Relaxed structures from a DFT study of the gas-phase ligand exchange MoCp2Cl2 + AlH3 → MoHCp2Cl + AlH2Cl

They can include metastable forms and fragments. Learned potentials proposed many of the starting structures.

A free molecule (10 C, 2 Cl, 10 H and 1 Mo atoms, singlet), relaxed in ωB97X-D3(BJ):
23
pbc="F F F"
Mo 0.386 -0.121 -0.213
C -0.742 -1.686 -1.594
H -0.266 -2.62 -1.879
C -1.45 -1.457 -0.385
H -1.703 -2.208 0.361
C -1.83 -0.072 -0.389
H -2.468 0.416 0.343
C -1.29 0.556 -1.555
H -1.408 1.593 -1.863
C -0.631 -0.471 -2.296
H -0.063 -0.325 -3.211
C 0.786 -0.359 1.991
H 0.825 -1.349 2.44
C 1.888 0.356 1.412
H 2.898 -0.025 1.285
C 1.431 1.634 0.991
H 2.026 2.372 0.459
C 0.049 1.707 1.226
H -0.602 2.54 0.965
C -0.346 0.482 1.865
H -1.345 0.245 2.223
Cl 1.892 -2.033 -0.374
Cl 1.965 0.828 -1.804

The products' complex (1 Al, 10 C, 2 Cl, 13 H and 1 Mo atoms, singlet), relaxed in ωB97X-D3(BJ):
27
pbc="F F F"
Mo 0.074 0.304 -0.044
C -0.357 0.123 2.243
H -0.892 -0.716 2.683
C 1.042 0.187 2.057
H 1.727 -0.62 2.308
C 1.389 1.421 1.424
H 2.395 1.775 1.208
C 0.161 2.129 1.228
H 0.067 3.134 0.825
C -0.919 1.318 1.712
H -1.975 1.582 1.72
C -1.327 -0.359 -1.787
H -1.931 -1.264 -1.756
C -1.69 0.928 -1.294
H -2.653 1.196 -0.864
C -0.585 1.811 -1.537
H -0.576 2.881 -1.342
C 0.474 1.064 -2.147
H 1.431 1.444 -2.498
C -0.014 -0.268 -2.298
H 0.554 -1.112 -2.684
Cl 0.204 -3.331 2.084
Cl 1.884 -1.399 -0.313
Al 0.802 -3.41 0.005
H -0.82 -1.031 0.335
H 1.958 -4.467 -0.255
H -0.425 -3.321 -1.011

The reactants' complex (1 Al, 10 C, 2 Cl, 13 H and 1 Mo atoms, singlet), relaxed in ωB97X-D3(BJ):
27
pbc="F F F"
Mo 0.269 0.419 -0.404
C -1.472 0.984 -1.72
H -1.631 2.001 -2.073
C -0.826 -0.061 -2.439
H -0.313 0.052 -3.39
C -0.856 -1.235 -1.661
H -0.379 -2.181 -1.91
C -1.531 -0.965 -0.437
H -1.737 -1.691 0.347
C -1.952 0.4 -0.497
H -2.577 0.892 0.243
C 1.184 0.572 1.754
H 1.643 -0.301 2.212
C 1.803 1.479 0.843
H 2.838 1.44 0.511
C 0.826 2.446 0.429
H 0.994 3.283 -0.245
C -0.39 2.082 1.048
H -1.333 2.614 0.938
C -0.171 0.913 1.854
H -0.918 0.358 2.42
Cl 1.839 -1.504 -0.346
Cl 1.841 1.099 -2.132
Al 0.836 -3.114 1.018
H 2.078 -4.042 1.389
H 0.22 -2.219 2.209
H -0.284 -3.721 0.04
